Relaxed structures from a DFT study of the aqueous cleavage of the Si-O bond of Si(CH3)(OH)2-OSiH3 (a cluster model of a low-k organosilicate) by H3PO4; 3 further explicit waters

They can include metastable forms and fragments. Learned potentials proposed many of the starting structures.

The reactants' complex (1 C, 17 H, 10 O, 1 P and 2 Si atoms, singlet), relaxed in B3LYP-D4 in a continuum of water:
31
pbc="F F F"
C -2.905 1.823 0.546
Si -1.236 1.067 0.375
O -1.017 -0.163 1.454
O -0.972 0.488 -1.156
O -0.068 2.159 0.66
Si 1.328 2.99 0.431
O 1.406 -0.23 -1.916
P 2.205 -1.189 -0.962
O 3.53 -1.485 -1.779
O 1.444 -2.402 -0.562
O 2.782 -0.365 0.227
O -2.492 -1.599 -1.778
O 1.511 -0.421 2.43
O -1.074 -2.598 0.337
H -3.688 1.081 0.322
H -3.062 2.188 1.574
H -3.024 2.672 -0.146
H -1.115 -1.097 1.122
H -1.575 -0.243 -1.483
H 2.302 2.618 1.482
H 1.891 2.692 -0.906
H 1.032 4.439 0.53
H 0.473 0.036 -1.617
H 3.396 -1.946 -2.626
H 2.27 -0.398 1.124
H -2.069 -2.153 -1.08
H -2.267 -2.027 -2.619
H 0.565 -0.28 2.173
H 1.752 0.348 2.97
H -1.19 -3.406 0.858
H -0.133 -2.598 0.018

The products' complex (1 C, 17 H, 10 O, 1 P and 2 Si atoms, singlet), relaxed in B3LYP-D4 in a continuum of water:
31
pbc="F F F"
C 2.896 1.007 -0.749
Si 1.166 1.373 -0.267
O 0.18 1.198 -1.545
O 0.979 2.861 0.446
O -1.032 -2.502 -0.997
Si -0.323 -2.172 -2.46
O -1.592 -0.648 0.85
P -0.457 -0.317 1.766
O -0.826 0.631 2.945
O 0.146 -1.552 2.495
O 0.724 0.358 0.979
O -2.441 1.172 -1.003
O -1.024 3.101 2.321
O 0.277 -3.693 1.1
H 3.237 1.717 -1.519
H 3.568 1.086 0.119
H 2.971 -0.012 -1.161
H -0.808 1.241 -1.43
H -0.341 3.157 1.61
H 1.073 -1.702 -2.291
H -1.101 -1.16 -3.214
H -0.317 -3.456 -3.199
H -1.272 -1.76 -0.378
H -2.978 0.738 -1.684
H 0.225 -2.418 1.942
H -2.303 0.49 -0.305
H 1.152 3.654 -0.085
H -1.867 3.304 1.885
H -0.954 1.627 2.708
H -0.15 -3.403 0.257
H 1.191 -3.918 0.863

An intermediate (1 C, 17 H, 10 O, 1 P and 2 Si atoms, singlet), relaxed in B3LYP-D4 in a continuum of water:
31
pbc="F F F"
C 0.469 1.776 1.96
Si 0.235 0.831 0.38
O -1.287 0.351 -0.087
O -0.217 2.605 -0.55
O 1.407 0.778 -0.783
Si 2.413 -0.397 -1.35
O -0.52 -1.847 2.928
P 0.906 -1.622 2.281
O 1.865 -1.134 3.294
O 1.411 -3.043 1.753
O 0.704 -0.777 1.013
O -2.363 -1.956 1.023
O -1.501 -0.113 -2.814
O -0.318 2.313 -3.18
H -0.04 1.254 2.785
H 0.097 2.808 1.917
H 1.542 1.805 2.207
H -1.618 -0.494 0.295
H -0.274 2.548 -1.553
H 1.651 -1.597 -1.773
H 3.421 -0.786 -0.334
H 3.111 0.172 -2.527
H -1.263 -1.94 2.262
H -2.327 -2.758 0.477
H 0.877 -3.428 1.036
H -3.295 -1.858 1.277
H -1.042 3.022 -0.253
H -0.905 -0.851 -3.015
H -1.453 -0.007 -1.834
H -0.924 2.916 -3.637
H -0.762 1.427 -3.197

An intermediate (1 C, 17 H, 10 O, 1 P and 2 Si atoms, singlet), relaxed in B3LYP-D4 in a continuum of water:
31
pbc="F F F"
C 0.414 -2.474 -0.378
Si 0.417 -0.632 -0.702
O -0.8 0.081 -1.626
O 1.382 0.38 0.286
O 1.566 -0.556 -2
Si 2.597 -1.451 -2.881
O -1.844 0.553 2.857
P -0.892 -0.426 2.242
O -1.299 -1.852 2.825
O -0.886 -0.442 0.724
O 0.604 -0.2 2.726
O -2.046 2.616 1.347
O -2.885 1.572 -0.817
O 0.443 2.943 0.807
H 0.795 -2.672 0.637
H -0.617 -2.857 -0.412
H 1.022 -3.056 -1.087
H -0.516 0.242 -2.537
H 2.268 0.519 -0.083
H 3.332 -0.561 -3.816
H 3.593 -2.151 -2.023
H 1.886 -2.484 -3.684
H -2.033 1.826 2.002
H -0.757 -2.592 2.497
H 1.162 0.074 1.945
H -1.055 2.807 1.157
H -2.425 2.237 0.46
H -2.122 1.018 -1.138
H -3.056 2.218 -1.521
H 0.956 3.285 1.555
H 0.796 2.036 0.638
